Relaxed structures from a DFT study of BF3 adsorbed on fluorinated monoclinic HfO2(-111), with 18.3 F per nm²

They can include metastable forms and reference structures, such as a clean host or a free molecule. Learned potentials proposed many of the starting structures, and made any amorphous part.

A slab (BF51Hf36O48), relaxed in r2SCAN+rVV10 with the first 48 atoms held:
136
Lattice="11.8704 0 0 -4.9449 11.0328 0 0 0 28" pbc="T T F"
F 9.338 1.95 5.002
F 3.736 5.632 5
F -1.868 9.308 5
F 6.496 1.331 5.55
F 0.893 5.012 5.549
F 7.156 8.689 5.55
F 2.478 2.905 5.79
F 8.741 6.584 5.793
F 3.136 10.257 5.793
F -0.059 2.375 5.91
F 6.208 6.051 5.912
F 0.603 9.726 5.913
F 7.902 3.656 6.112
F 2.297 7.333 6.113
F -3.308 11.009 6.113
F 10.588 0.273 6.436
F 4.982 3.952 6.436
F -0.624 7.63 6.437
O 4.238 0.622 6.831
Hf 9.644 2.478 6.787
O -1.368 4.301 6.831
Hf 4.039 6.155 6.787
O 4.898 7.978 6.832
Hf -1.566 9.832 6.787
Hf 6.326 0.195 7.047
Hf 0.721 3.875 7.045
Hf 6.986 7.552 7.046
Hf 3.796 2.488 7.232
Hf -1.809 6.166 7.234
Hf 4.457 9.844 7.234
F 8.348 0.873 7.5
F 2.743 4.551 7.499
F -2.862 8.229 7.502
Hf 0.484 0.349 7.714
Hf 6.749 4.027 7.713
Hf 1.143 7.705 7.713
F 1.806 2.053 7.871
O 5.873 2.157 7.941
F 8.072 5.729 7.873
O 0.267 5.835 7.941
F 2.467 9.407 7.875
O 6.533 9.512 7.942
O -0.677 2.062 8.205
O 5.588 5.74 8.205
O -0.017 9.419 8.206
O 8.494 3.226 8.455
O 2.889 6.904 8.455
O -2.716 10.583 8.455
O 3.812 2.911 9.185
O -1.791 6.587 9.177
O 4.474 10.276 9.166
O 6.597 0.206 9.486
O 1.013 3.893 9.513
O 7.264 7.555 9.482
O 0.213 0.256 9.818
O 6.472 3.93 9.82
O 0.877 7.601 9.818
Hf 5.499 1.978 10.122
Hf -0.121 5.657 10.109
Hf 6.17 9.328 10.086
O -1.4 4.098 10.248
O 4.211 0.418 10.283
Hf -0.283 2.324 10.306
Hf 5.98 5.992 10.297
O 4.865 7.78 10.252
Hf 0.367 9.668 10.289
Hf 8.53 3.469 10.517
O 4.022 5.364 10.54
Hf 2.939 7.16 10.481
O -1.58 9.034 10.517
Hf -2.684 10.816 10.512
O 9.646 1.687 10.552
Hf 8.351 0.136 10.709
Hf 2.771 3.779 10.744
Hf -2.85 7.48 10.734
O 1.771 1.846 10.999
O 8.032 5.526 10.977
O 2.426 9.206 10.982
O 7.254 1.907 11.33
O -3.975 9.251 11.33
O 1.65 5.585 11.375
O 5.082 10.203 11.628
O 4.425 2.845 11.701
O -1.152 6.532 11.669
O -0.219 2.656 12.348
O 6.024 6.293 12.331
O 0.385 9.875 12.342
O 8.9 3.728 12.611
O 3.247 7.361 12.595
O -2.347 11.01 12.582
O 3.031 10.971 12.845
F 0.125 0.098 12.902
O 2.376 3.615 12.932
F 6.426 3.758 12.938
O -3.242 7.308 12.858
Hf 1.489 1.739 13.086
Hf 7.75 5.452 13.065
F 0.808 7.395 13.108
Hf 2.133 9.127 13.076
F 5.567 1.184 13.323
F 6.148 8.595 13.306
F -0.034 5.01 13.496
Hf 2.055 5.643 13.511
Hf 5.086 10.649 13.566
Hf 4.495 3.285 13.701
Hf -1.211 6.994 13.673
Hf -3.694 9.306 13.725
Hf 7.574 1.908 13.765
O 4.062 5.201 13.796
O 9.676 1.502 13.888
O -1.639 8.886 13.964
Hf -0.748 10.672 14.027
Hf -1.384 3.347 14.055
Hf 4.883 7.025 14.057
F 3.318 1.679 14.219
F 3.914 9.14 14.344
F -2.4 5.476 14.371
F 0.38 2.188 14.693
F 6.581 5.799 14.679
F 1.023 9.557 14.686
F 8.418 3.341 14.947
F 2.725 7.027 14.877
F -2.983 10.827 14.873
F 5.973 2.79 14.998
F 6.407 10.245 15
F 7.534 0.708 15.237
F 8.005 8.143 15.215
F 1.721 4.678 15.31
F -0.23 6.812 15.306
F 3.679 3.532 15.732
F 4.458 0.124 15.829
F -1.05 3.853 15.837
F 5.183 7.497 15.848
B 2.611 4.184 16.499
F 3.085 5.263 17.108
F 1.896 3.286 17.154

A slab (BF51Hf36O48), relaxed in r2SCAN+rVV10 with the first 48 atoms held:
136
Lattice="11.8704 0 0 -4.9449 11.0328 0 0 0 28" pbc="T T F"
F 9.338 1.95 5.002
F 3.736 5.632 5
F -1.868 9.308 5
F 6.496 1.331 5.55
F 0.893 5.012 5.549
F 7.156 8.689 5.55
F 2.478 2.905 5.79
F 8.741 6.584 5.793
F 3.136 10.257 5.793
F -0.059 2.375 5.91
F 6.208 6.051 5.912
F 0.603 9.726 5.913
F 7.902 3.656 6.112
F 2.297 7.333 6.113
F -3.308 11.009 6.113
F 10.588 0.273 6.436
F 4.982 3.952 6.436
F -0.624 7.63 6.437
O 4.238 0.622 6.831
Hf 9.644 2.478 6.787
O -1.368 4.301 6.831
Hf 4.039 6.155 6.787
O 4.898 7.978 6.832
Hf -1.566 9.832 6.787
Hf 6.326 0.195 7.047
Hf 0.721 3.875 7.045
Hf 6.986 7.552 7.046
Hf 3.796 2.488 7.232
Hf -1.809 6.166 7.234
Hf 4.457 9.844 7.234
F 8.348 0.873 7.5
F 2.743 4.551 7.499
F -2.862 8.229 7.502
Hf 0.484 0.349 7.714
Hf 6.749 4.027 7.713
Hf 1.143 7.705 7.713
F 1.806 2.053 7.871
O 5.873 2.157 7.941
F 8.072 5.729 7.873
O 0.267 5.835 7.941
F 2.467 9.407 7.875
O 6.533 9.512 7.942
O -0.677 2.062 8.205
O 5.588 5.74 8.205
O -0.017 9.419 8.206
O 8.494 3.226 8.455
O 2.889 6.904 8.455
O -2.716 10.583 8.455
O 3.812 2.911 9.186
O -1.791 6.587 9.177
O 4.473 10.276 9.166
O 6.597 0.206 9.486
O 1.013 3.893 9.513
O 7.264 7.555 9.481
O 0.213 0.256 9.818
O 6.472 3.93 9.82
O 0.877 7.601 9.818
Hf 5.499 1.979 10.122
Hf -0.121 5.657 10.109
Hf 6.17 9.328 10.086
O -1.4 4.098 10.248
O 4.211 0.418 10.284
Hf -0.283 2.324 10.306
Hf 5.979 5.992 10.297
O 4.865 7.78 10.252
Hf 0.367 9.668 10.289
Hf 8.53 3.469 10.517
O 4.022 5.364 10.54
Hf 2.939 7.16 10.48
O -1.579 9.034 10.517
Hf -2.684 10.816 10.511
O 9.647 1.687 10.553
Hf 8.351 0.136 10.71
Hf 2.771 3.779 10.745
Hf -2.851 7.48 10.733
O 1.772 1.846 11.001
O 8.032 5.527 10.977
O 2.426 9.205 10.983
O 7.255 1.907 11.33
O -3.976 9.251 11.329
O 1.649 5.584 11.375
O 5.082 10.203 11.627
O 4.425 2.846 11.702
O -1.153 6.531 11.669
O -0.218 2.657 12.349
O 6.023 6.292 12.332
O 0.387 9.875 12.342
O 8.901 3.73 12.61
O 3.249 7.359 12.594
O -2.348 11.007 12.581
O 3.031 10.97 12.846
F 0.124 0.1 12.9
O 2.377 3.616 12.934
F 6.426 3.759 12.94
O -3.242 7.309 12.858
Hf 1.49 1.738 13.087
Hf 7.75 5.453 13.066
F 0.806 7.396 13.102
Hf 2.134 9.125 13.078
F 5.57 1.185 13.322
F 6.149 8.596 13.304
F -0.033 5.011 13.497
Hf 2.054 5.646 13.511
Hf 5.086 10.65 13.565
Hf 4.495 3.288 13.702
Hf -1.211 6.996 13.671
Hf -3.694 9.308 13.723
Hf 7.573 1.909 13.766
O 4.06 5.203 13.806
O 9.675 1.504 13.889
O -1.64 8.888 13.965
Hf -0.746 10.672 14.024
Hf -1.384 3.348 14.054
Hf 4.884 7.027 14.057
F 3.323 1.676 14.211
F 3.917 9.141 14.342
F -2.399 5.477 14.371
F 0.383 2.193 14.694
F 6.583 5.803 14.68
F 1.024 9.558 14.686
F 8.415 3.344 14.945
F 2.715 7.041 14.87
F -2.989 10.835 14.868
F 5.97 2.79 15
F 6.405 10.247 14.999
F 7.533 0.71 15.239
F 8.005 8.148 15.215
F 1.722 4.686 15.314
F -0.228 6.815 15.303
F 3.666 3.515 15.729
F 4.455 0.121 15.827
F -1.053 3.852 15.837
F 5.181 7.499 15.847
B 2.624 4.205 16.499
F 3.129 5.29 17.073
F 1.905 3.338 17.189
